Relaxed surfaces of CdGa4P4S (R3m)

Miller indices refer to the conventional cell with roughly a = 3.9 Å, c = 48.8 Å. A slab's termination, or an adsorbate's site, needn't be the most stable one. Unless it was free, the lattice is the bulk crystal's, which may come from another functional.

A (11-20) slab (6 Cd, 24 Ga, 24 P and 6 S atoms), relaxed in r2SCAN+D3(BJ):
60
Lattice="6.6962 0 0 2.2321 16.0839 0 0 0 24.0451" pbc="T T F"
S 4.454 14.816 6.798
P 6.73 2.607 6.976
P 4.498 5.669 7.031
P 2.288 8.779 7.031
P 6.776 11.884 6.995
Cd 0.203 0.176 7.372
Ga 4.688 3.436 7.638
Ga 4.732 12.75 7.589
Ga 2.466 6.553 7.665
Ga 6.949 9.663 7.651
Cd 5.506 15.982 8.835
Ga 1.009 3.189 9.042
Ga 7.747 12.593 9.027
S 7.783 14.891 9.032
P 3.239 2.391 9.123
Ga 5.495 6.329 9.071
Ga 3.28 9.471 9.064
P 1.026 5.559 9.175
P 5.504 8.694 9.173
P 3.286 11.843 9.155
S 4.435 14.895 10.947
P 6.615 2.427 11.023
P 4.387 5.554 11.029
P 2.182 8.713 11.039
P 6.662 11.865 11.022
Ga 4.373 3.171 11.085
Ga 2.16 6.334 11.107
Ga 6.649 9.489 11.097
Ga 4.422 12.602 11.094
Cd 8.835 16.014 11.087
Ga 5.508 6.334 12.938
Ga 3.3 9.489 12.948
P 3.267 2.427 13.022
Ga 1.025 3.171 12.96
P 1.039 5.554 13.016
P 5.53 8.713 13.006
P 3.314 11.865 13.023
Ga 7.77 12.602 12.951
Cd 5.487 16.014 12.958
S 7.784 14.895 13.098
P 6.587 2.391 14.922
P 4.374 5.559 14.87
P 2.156 8.694 14.872
P 6.634 11.843 14.89
Ga 4.358 3.189 15.003
Ga 2.147 6.329 14.974
Ga 6.628 9.471 14.981
Ga 4.399 12.593 15.018
S 4.434 14.891 15.013
Cd 8.854 15.982 15.21
Ga 1.34 3.436 16.407
Ga 5.815 6.553 16.38
Ga 3.601 9.663 16.394
Ga 8.08 12.75 16.456
Cd 3.551 0.176 16.673
P 1.15 5.669 17.014
P 5.636 8.779 17.014
P 3.428 11.884 17.05
P 3.382 2.607 17.069
S 7.802 14.816 17.247

A (0 1 -1 20) slab (6 Cd, 24 Ga, 24 P and 6 S atoms), relaxed in r2SCAN+D3(BJ) with the first 20 atoms held:
60
Lattice="3.866 0 0 0 27.5118 0 0 0 24.5362" pbc="T T F"
S 0 12.684 11.105
Ga 1.933 8.629 11.205
P 0 1.838 11.326
Ga 1.933 3.189 11.292
P 0 7.288 11.253
Cd 1.933 14.283 11.415
Ga 1.933 19.804 11.442
P 0 23.902 11.402
Ga 1.933 25.252 11.366
P 0 18.452 11.474
S 1.933 9.967 13.062
Ga 0 0.473 13.249
P 1.933 4.572 13.21
Ga 0 5.913 13.162
Ga 0 22.536 13.324
P 1.933 26.634 13.283
Cd 0 11.567 13.373
P 1.933 15.736 13.432
Ga 0 17.088 13.399
P 1.933 21.186 13.359
S 0 18.245 6.912
P 0 7.104 7.23
P 0 12.652 7.215
P 0 1.667 7.304
P 0 23.706 7.39
Cd 1.933 19.598 7.618
Ga 1.933 8.241 7.809
Ga 1.933 13.769 7.847
Ga 1.933 2.788 7.882
Ga 1.933 24.828 7.951
Ga 0 11.379 9.184
S 1.933 15.545 9.18
Cd 0 17.279 9.218
Ga 0 5.921 9.283
P 1.933 10.022 9.3
Ga 0 0.459 9.357
P 1.933 4.574 9.378
P 1.933 26.629 9.437
P 1.933 21.185 9.531
Ga 0 22.51 9.466
Ga 1.933 3.157 15.147
S 0 7.25 15.055
P 0 1.852 15.152
P 0 23.964 15.231
P 0 18.521 15.301
Ga 1.933 19.875 15.347
Ga 1.933 25.304 15.273
Cd 1.933 8.93 15.414
P 0 13.071 15.365
Ga 1.933 14.437 15.421
Ga 0 0.127 16.72
Cd 0 5.518 16.763
Ga 0 16.785 16.836
Ga 0 22.225 16.774
Ga 0 11.321 16.873
S 1.933 4.116 17.274
P 1.933 26.54 17.322
P 1.933 21.114 17.383
P 1.933 10.219 17.545
P 1.933 15.665 17.453

A (11-20) slab (9 Cd, 36 Ga, 36 P and 9 S atoms), relaxed in r2SCAN+D3(BJ) with the first 30 atoms held:
90
Lattice="6.6962 0 0 2.2321 16.0839 0 0 0 29.8441" pbc="T T F"
Cd 3.348 0.007 12.989
P 3.348 2.492 12.989
Ga 1.116 3.257 12.989
P 1.116 5.62 12.989
Ga 5.58 6.381 12.989
P 5.58 8.743 12.989
Ga 3.348 9.506 12.989
P 3.348 11.87 12.989
Ga 7.812 12.615 12.989
S 7.812 14.904 12.989
Cd 6.696 0.007 14.922
P 6.696 2.492 14.922
Ga 4.464 3.257 14.922
P 4.464 5.62 14.922
Ga 2.232 6.381 14.922
P 2.232 8.743 14.922
Ga 6.696 9.506 14.922
P 6.696 11.87 14.922
Ga 4.464 12.615 14.922
S 4.464 14.904 14.922
Cd 3.348 0.007 16.855
P 3.348 2.492 16.855
Ga 1.116 3.257 16.855
P 1.116 5.62 16.855
Ga 5.58 6.381 16.855
P 5.58 8.743 16.855
Ga 3.348 9.506 16.855
P 3.348 11.87 16.855
Ga 7.812 12.615 16.855
S 7.812 14.904 16.855
S 4.533 14.86 6.79
P 6.817 2.654 6.98
P 4.577 5.713 7.043
P 2.357 8.822 7.039
P 6.841 11.921 6.994
Cd 0.28 0.22 7.347
Ga 4.77 3.478 7.635
Ga 7.014 9.701 7.649
Ga 4.797 12.791 7.58
Ga 2.542 6.596 7.666
Cd 5.571 16.017 8.844
Ga 7.806 12.628 9.032
S 7.851 14.928 8.989
P 3.324 2.431 9.12
Ga 1.092 3.229 9.053
Ga 5.572 6.37 9.086
Ga 3.345 9.517 9.074
P 3.349 11.888 9.146
P 1.104 5.598 9.173
P 5.569 8.733 9.171
P 6.712 2.478 11.044
P 6.719 11.9 11.034
S 4.511 14.94 10.959
Cd 8.915 16.062 11.022
Ga 4.473 3.226 11.064
P 4.473 5.605 11.053
Ga 2.247 6.388 11.088
P 2.249 8.759 11.051
Ga 6.712 9.528 11.088
Ga 4.481 12.647 11.083
P 6.712 2.478 18.8
Ga 4.473 3.226 18.78
P 4.473 5.605 18.791
Ga 2.247 6.388 18.757
P 2.249 8.759 18.793
Ga 6.712 9.528 18.756
P 6.719 11.9 18.81
Ga 4.481 12.647 18.761
Cd 8.915 16.062 18.822
S 4.511 14.94 18.886
P 3.324 2.431 20.724
P 1.104 5.598 20.671
P 5.569 8.733 20.673
P 3.349 11.888 20.698
Ga 1.092 3.229 20.791
Ga 5.572 6.37 20.758
Ga 3.345 9.517 20.77
Ga 7.806 12.628 20.812
S 7.851 14.928 20.855
Cd 5.571 16.017 21
Ga 4.77 3.478 22.209
Ga 2.542 6.596 22.178
Ga 7.014 9.701 22.195
Ga 4.797 12.791 22.264
Cd 0.28 0.22 22.497
P 4.577 5.713 22.801
P 2.357 8.822 22.805
P 6.841 11.921 22.85
P 6.817 2.654 22.864
S 4.533 14.86 23.054
